Relaxed crystal structures

PrMg5Sb4 (P-3m1), relaxed in r2SCAN+rVV10:
{"group": "P-3m1", "cell": {"a": 4.614, "c": 14.715}, "sites": [["Pr", "1a", 0, 0, 0], ["Mg", "1b", 0, 0, 0.5], ["Mg", "2d", "1/3", "2/3", 0.1925], ["Mg", "2d", "1/3", "2/3", 0.6719], ["Sb", "2d", "1/3", "2/3", 0.3894], ["Sb", "2d", "1/3", "2/3", 0.8706]]}

PrMg3 (Fm-3m), relaxed in r2SCAN+rVV10:
{"group": "Fm-3m", "cell": {"a": 7.405}, "sites": [["Pr", "4a", 0, 0, 0], ["Mg", "4b", 0.5, 0.5, 0.5], ["Mg", "8c", 0.25, 0.25, 0.25]]}

PrMgAl4 (F-43m), relaxed in r2SCAN+rVV10:
{"group": "F-43m", "cell": {"a": 7.862}, "sites": [["Pr", "4a", 0, 0, 0], ["Mg", "4c", 0.25, 0.25, 0.25], ["Al", "16e", 0.6251, 0.6251, 0.6251]]}

PrMg2Au4 (I4/mmm), relaxed in r2SCAN+rVV10:
{"group": "I4/mmm", "cell": {"a": 7.034, "c": 5.569}, "sites": [["Pr", "2a", 0, 0, 0], ["Mg", "4d", 0, 0.5, 0.25], ["Au", "8h", 0.3022, 0.3022, 0]]}

PrMgIn6 (Fm-3m), relaxed in r2SCAN+rVV10:
{"group": "Fm-3m", "cell": {"a": 9.322}, "sites": [["Pr", "4a", 0, 0, 0], ["Mg", "4b", 0.5, 0.5, 0.5], ["In", "24d", 0, 0.25, 0.25]]}

PrMgPb6 (Fm-3m), relaxed in r2SCAN+rVV10:
{"group": "Fm-3m", "cell": {"a": 9.743}, "sites": [["Pr", "4a", 0, 0, 0], ["Mg", "4b", 0.5, 0.5, 0.5], ["Pb", "24d", 0, 0.25, 0.25]]}

PrMgPb7 (F-43m), relaxed in r2SCAN+rVV10:
{"group": "F-43m", "cell": {"a": 10.296}, "sites": [["Pr", "4a", 0, 0, 0], ["Pb", "4b", 0.5, 0.5, 0.5], ["Mg", "4c", 0.25, 0.25, 0.25], ["Pb", "24g", 0.9746, 0.25, 0.25]]}

PrMgSb2Te6 (R3), relaxed in r2SCAN+rVV10:
{"group": "R3", "cell": {"a": 7.639, "c": 20.594}, "sites": [["Pr", "3a", 0, 0, 0.35], ["Sb", "3a", 0, 0, 0.1545], ["Sb", "3a", 0, 0, 0.6468], ["Mg", "3a", 0, 0, 0.8429], ["Te", "9b", 0.3269, 0.0123, 0.2492], ["Te", "9b", 0.694, -0.016, 0.7533]]}

PrMgPb6 (Fm-3m), relaxed in r2SCAN:
{"group": "Fm-3m", "cell": {"a": 9.799}, "sites": [["Pr", "4a", 0, 0, 0], ["Mg", "4b", 0.5, 0.5, 0.5], ["Pb", "24d", 0, 0.25, 0.25]]}
